Relaxed structures: Pnma SrHfO3(001) on F-43m InP(110)

1 cell of SrHfO3(001) on 2 of InP(110), with [100] along [001]; the film is strained by +2.2% and +1.8% in the plane and −1.5% along its normal. The learned potential PET-MAD placed the film on the substrate, for up to three pairs of terminations. DFT then relaxed up to 6 Å on each side of the interface, with the rest of the substrate held and the rest of the film rigid, and the same atoms of each slab alone.

The interface (14 Hf, 22 In, 42 O, 22 P and 14 Sr atoms), relaxed in r2SCAN+rVV10:
114
Lattice="0 5.886 0 -8.3241 0 0 0 0 56" pbc="T T F"
P -6.245 4.235 7.136
P -2.083 4.235 7.136
In -4.165 5.468 7.797
In -0.003 5.468 7.797
In -6.24 2.93 9.356
In -2.079 2.93 9.356
P -8.322 1.466 9.456
P -4.16 1.466 9.456
P -6.242 4.383 11.49
P -2.08 4.383 11.49
In -8.322 5.865 11.55
In -4.16 5.865 11.55
P -4.162 1.472 13.596
P 0 1.472 13.596
In -6.243 2.943 13.596
In -2.081 2.943 13.596
In -4.162 0 15.677
In 0 0 15.677
P -6.243 4.415 15.677
P -2.081 4.415 15.677
P -4.162 1.472 17.758
P 0 1.472 17.758
In -6.243 2.943 17.758
In -2.081 2.943 17.758
In -4.162 0 19.839
In 0 0 19.839
P -6.243 4.415 19.839
P -2.081 4.415 19.839
P -4.162 1.472 21.92
P 0 1.472 21.92
In -6.243 2.943 21.92
In -2.081 2.943 21.92
P -6.241 4.396 24.021
P -2.079 4.4 24.02
In -8.32 5.871 23.984
In -4.163 5.871 23.984
P -8.32 1.473 26.053
P -4.16 1.472 26.054
In -6.24 2.942 26.136
In -2.078 2.933 26.121
In -4.141 5.719 27.968
In -0.008 5.72 27.966
P -2.076 4.211 28.314
P -6.238 4.258 28.305
O -4.104 0.902 29.834
O -0.033 0.903 29.832
Sr -6.229 5.7 30.941
Hf -8.306 2.479 31.026
Hf -4.148 2.478 31.029
Sr -2.067 5.618 30.962
O -6.227 2.459 31.178
O -2.065 2.497 31.343
O -8.209 4.385 31.955
O -4.248 4.385 31.954
O -8.211 1.355 32.668
O -4.242 1.356 32.673
O -2.066 5.498 33.529
Sr -6.228 2.611 33.738
Hf -4.125 5.424 33.741
Hf -0.006 5.426 33.74
Sr -2.064 2.301 33.844
O -6.228 5.386 33.986
O -3.934 3.751 34.955
O -0.197 3.76 34.962
O -3.858 0.807 35.386
O -0.274 0.822 35.375
O -6.226 2.379 36.243
Hf -8.309 2.481 36.601
Hf -4.146 2.483 36.601
Sr -2.067 5.255 36.555
Sr -6.227 5.598 36.648
O -2.068 2.577 36.958
O -8.019 4.142 37.828
O -4.436 4.157 37.815
O -8.024 1.2 38.213
O -4.432 1.214 38.224
O -2.068 5.514 39.083
Sr -6.227 2.653 39.394
Hf -8.309 5.425 39.44
Hf -4.147 5.426 39.439
Sr -2.066 2.313 39.486
O -6.226 5.327 39.797
O -3.862 3.749 40.653
O -0.271 3.764 40.665
O -3.858 0.807 41.063
O -0.274 0.822 41.051
O -6.226 2.379 41.92
Sr -2.067 5.255 42.231
Hf -8.309 2.481 42.277
Hf -4.146 2.483 42.278
Sr -6.227 5.598 42.325
O -2.068 2.577 42.634
O -8.019 4.142 43.505
O -4.436 4.157 43.492
O -8.024 1.2 43.889
O -4.432 1.214 43.901
O -2.066 5.535 44.81
Sr -6.231 2.672 45.049
Sr -2.067 2.285 45.129
Hf -8.3 5.457 45.148
Hf -4.16 5.46 45.147
O -6.228 5.277 45.469
O -3.941 3.603 46.15
O -0.195 3.602 46.154
O -3.989 0.729 46.823
O -0.14 0.728 46.823
O -6.227 2.314 47.852
Hf -4.116 2.707 47.873
Hf -0.02 2.706 47.876
Sr -6.229 5.554 48.016
O -2.066 2.306 48.182
Sr -2.067 5.51 48.151
O -4.191 4.366 48.848
O -8.261 4.366 48.85

The strained slab of Pnma SrHfO3(001) alone (14 Hf, 42 O and 14 Sr atoms), relaxed in r2SCAN+rVV10:
70
Lattice="0 5.886 0 -8.3241 0 0 0 0 32" pbc="T T F"
O -4.1 0.616 6.586
O -0.026 0.615 6.584
O -6.224 2.66 7.264
Sr -6.225 5.33 7.279
Sr -2.063 5.295 7.425
Hf -8.271 2.262 7.572
Hf -4.178 2.262 7.575
O -2.063 2.628 7.607
O -8.157 4.234 8.609
O -4.293 4.235 8.608
O -8.092 1.359 9.283
O -4.356 1.36 9.288
O -2.063 5.567 9.964
Sr -6.225 2.692 10.317
Hf -8.317 5.393 10.293
Hf -4.132 5.391 10.295
Sr -2.061 2.297 10.385
O -6.225 5.31 10.617
O -3.871 3.752 11.531
O -0.255 3.76 11.537
O -3.856 0.791 11.948
O -0.271 0.805 11.937
O -6.224 2.363 12.805
Sr -2.065 5.239 13.117
Hf -8.306 2.465 13.163
Hf -4.144 2.467 13.164
Sr -6.225 5.582 13.21
O -2.066 2.561 13.52
O -8.017 4.126 14.39
O -4.433 4.141 14.377
O -8.022 1.184 14.775
O -4.43 1.198 14.786
O -2.066 5.498 15.645
Sr -2.063 2.297 16.048
Sr -6.225 2.637 15.956
Hf -8.307 5.409 16.002
Hf -4.145 5.41 16.001
O -6.224 5.311 16.359
O -3.86 3.733 17.215
O -0.269 3.748 17.227
O -3.856 0.791 17.625
O -0.271 0.805 17.613
O -6.224 2.363 18.482
Hf -8.306 2.465 18.84
Hf -4.144 2.467 18.84
Sr -2.065 5.239 18.793
Sr -6.225 5.582 18.887
O -2.066 2.561 19.196
O -8.017 4.126 20.067
O -4.433 4.141 20.054
O -8.022 1.184 20.451
O -4.43 1.198 20.463
O -2.064 5.519 21.372
Sr -6.229 2.656 21.611
Sr -2.065 2.269 21.691
Hf -8.298 5.441 21.71
Hf -4.158 5.444 21.709
O -6.226 5.261 22.031
O -3.939 3.587 22.712
O -0.193 3.586 22.716
O -3.987 0.713 23.385
O -0.138 0.712 23.386
O -6.224 2.298 24.415
Hf -4.114 2.691 24.435
Hf -0.017 2.69 24.438
Sr -6.227 5.538 24.578
O -2.063 2.29 24.744
Sr -2.064 5.494 24.713
O -8.258 4.35 25.412
O -4.188 4.35 25.41

The interface (14 Hf, 22 In, 42 O, 22 P and 14 Sr atoms), relaxed in r2SCAN+rVV10:
114
Lattice="0 5.886 0 -8.3241 0 0 0 0 56" pbc="T T F"
P -6.245 4.235 7.051
P -2.083 4.235 7.051
In -4.165 5.468 7.712
In -0.003 5.468 7.712
In -6.24 2.93 9.271
In -2.079 2.93 9.271
P -8.322 1.466 9.371
P -4.16 1.466 9.371
P -6.242 4.383 11.405
P -2.08 4.383 11.405
In -8.322 5.865 11.465
In -4.16 5.865 11.465
P -4.162 1.472 13.511
P 0 1.472 13.511
In -6.243 2.943 13.511
In -2.081 2.943 13.511
In -4.162 0 15.592
In 0 0 15.592
P -6.243 4.415 15.592
P -2.081 4.415 15.592
P -4.162 1.472 17.673
P 0 1.472 17.673
In -6.243 2.943 17.673
In -2.081 2.943 17.673
In -4.162 0 19.754
In 0 0 19.754
P -6.243 4.415 19.754
P -2.081 4.415 19.754
P -4.162 1.472 21.835
P 0 1.472 21.835
In -6.243 2.943 21.835
In -2.081 2.943 21.835
P -6.244 4.395 23.937
P -2.082 4.402 23.935
In -8.322 5.871 23.899
In -4.166 5.872 23.899
P -4.165 1.474 25.968
P -0.002 1.475 25.967
In -2.084 2.935 26.037
In -6.245 2.943 26.052
In -4.152 5.723 27.883
In -0.018 5.723 27.882
P -2.084 4.215 28.228
P -6.247 4.261 28.221
O -4.122 0.908 29.748
O -0.052 0.909 29.746
Hf -4.171 2.485 30.943
Hf -0.005 2.486 30.939
Sr -2.087 5.624 30.876
Sr -6.25 5.707 30.856
O -6.25 2.465 31.092
O -2.088 2.505 31.257
O -8.23 4.391 31.869
O -4.27 4.392 31.868
O -8.235 1.362 32.582
O -4.265 1.363 32.587
O -2.088 5.505 33.442
Sr -6.251 2.617 33.652
Hf -4.147 5.431 33.655
Hf -0.029 5.433 33.654
Sr -2.087 2.308 33.758
O -6.25 5.394 33.9
O -3.957 3.758 34.868
O -0.219 3.767 34.876
O -3.881 0.814 35.3
O -0.296 0.829 35.289
O -6.248 2.386 36.157
Hf -4.168 2.49 36.515
Hf -0.007 2.489 36.515
Sr -2.09 5.263 36.469
Sr -6.249 5.605 36.562
O -2.09 2.584 36.872
O -8.041 4.15 37.742
O -4.458 4.165 37.729
O -8.046 1.208 38.127
O -4.455 1.222 38.138
O -2.091 5.522 38.997
Sr -6.25 2.66 39.308
Sr -2.088 2.32 39.4
Hf -4.169 5.433 39.353
Hf -0.008 5.432 39.354
O -6.248 5.335 39.711
O -3.885 3.756 40.566
O -0.293 3.771 40.579
O -3.881 0.814 40.977
O -0.296 0.829 40.965
O -6.248 2.386 41.834
Sr -2.09 5.263 42.145
Hf -4.168 2.49 42.192
Hf -0.007 2.489 42.191
Sr -6.249 5.605 42.239
O -2.09 2.584 42.548
O -8.041 4.15 43.419
O -4.458 4.165 43.406
O -8.046 1.208 43.803
O -4.455 1.222 43.815
O -2.101 5.41 44.698
Sr -6.262 2.625 45.028
Hf -0.005 5.409 45.041
Sr -2.067 2.411 45.057
Hf -4.178 5.474 45.052
O -6.253 5.388 45.373
O -4.025 3.623 46.083
O -0.389 1.086 46.337
O -0.158 4.008 46.551
O -3.944 0.732 46.767
O -6.257 2.361 47.719
Hf -4.147 2.709 47.803
Hf -0.068 2.175 47.893
Sr -6.221 5.49 47.931
Sr -2.057 5.341 47.984
O -2.087 2.584 48.121
O -4.266 4.353 48.801
O -8.298 0.547 48.937

The strained slab of Pnma SrHfO3(001) alone (14 Hf, 42 O and 14 Sr atoms), relaxed in r2SCAN+rVV10:
70
Lattice="0 5.886 0 -8.3241 0 0 0 0 32" pbc="T T F"
O -4.126 0.628 6.5
O -0.052 0.628 6.497
O -6.25 2.67 7.179
Sr -6.251 5.342 7.192
Sr -2.089 5.308 7.339
Hf -8.297 2.273 7.487
Hf -4.203 2.274 7.49
O -2.089 2.641 7.523
O -8.183 4.246 8.523
O -4.319 4.247 8.522
O -8.119 1.37 9.198
O -4.38 1.371 9.203
O -2.089 5.577 9.879
Sr -6.251 2.702 10.232
Hf -4.159 5.402 10.209
Hf -0.019 5.403 10.208
Sr -2.087 2.305 10.302
O -6.251 5.321 10.532
O -3.897 3.762 11.445
O -0.281 3.77 11.452
O -3.882 0.801 11.863
O -0.297 0.816 11.851
O -6.25 2.373 12.72
Sr -2.091 5.25 13.031
Hf -4.17 2.477 13.078
Hf -0.008 2.476 13.078
Sr -6.251 5.593 13.125
O -2.091 2.571 13.434
O -8.042 4.137 14.305
O -4.459 4.152 14.292
O -8.048 1.195 14.689
O -4.456 1.209 14.701
O -2.092 5.509 15.559
Sr -6.251 2.647 15.87
Hf -4.171 5.42 15.916
Hf -0.009 5.419 15.917
Sr -2.089 2.307 15.963
O -6.25 5.322 16.274
O -3.886 3.743 17.129
O -0.295 3.758 17.142
O -3.882 0.801 17.54
O -0.297 0.816 17.528
O -6.25 2.373 18.396
Sr -2.091 5.25 18.708
Hf -4.17 2.477 18.755
Hf -0.008 2.476 18.754
Sr -6.251 5.593 18.802
O -2.091 2.571 19.111
O -8.042 4.137 19.981
O -4.459 4.152 19.968
O -8.048 1.195 20.366
O -4.456 1.209 20.377
O -2.103 5.397 21.261
Sr -2.068 2.398 21.619
Sr -6.263 2.612 21.59
Hf -0.006 5.396 21.603
Hf -4.179 5.461 21.615
O -6.255 5.375 21.936
O -4.026 3.61 22.645
O -0.39 1.073 22.9
O -0.159 3.995 23.114
O -3.945 0.719 23.33
O -6.259 2.348 24.282
Hf -4.148 2.696 24.366
Hf -0.069 2.162 24.456
Sr -2.058 5.328 24.546
Sr -6.222 5.477 24.493
O -2.088 2.571 24.683
O -4.267 4.34 25.363
O -8.299 0.534 25.5
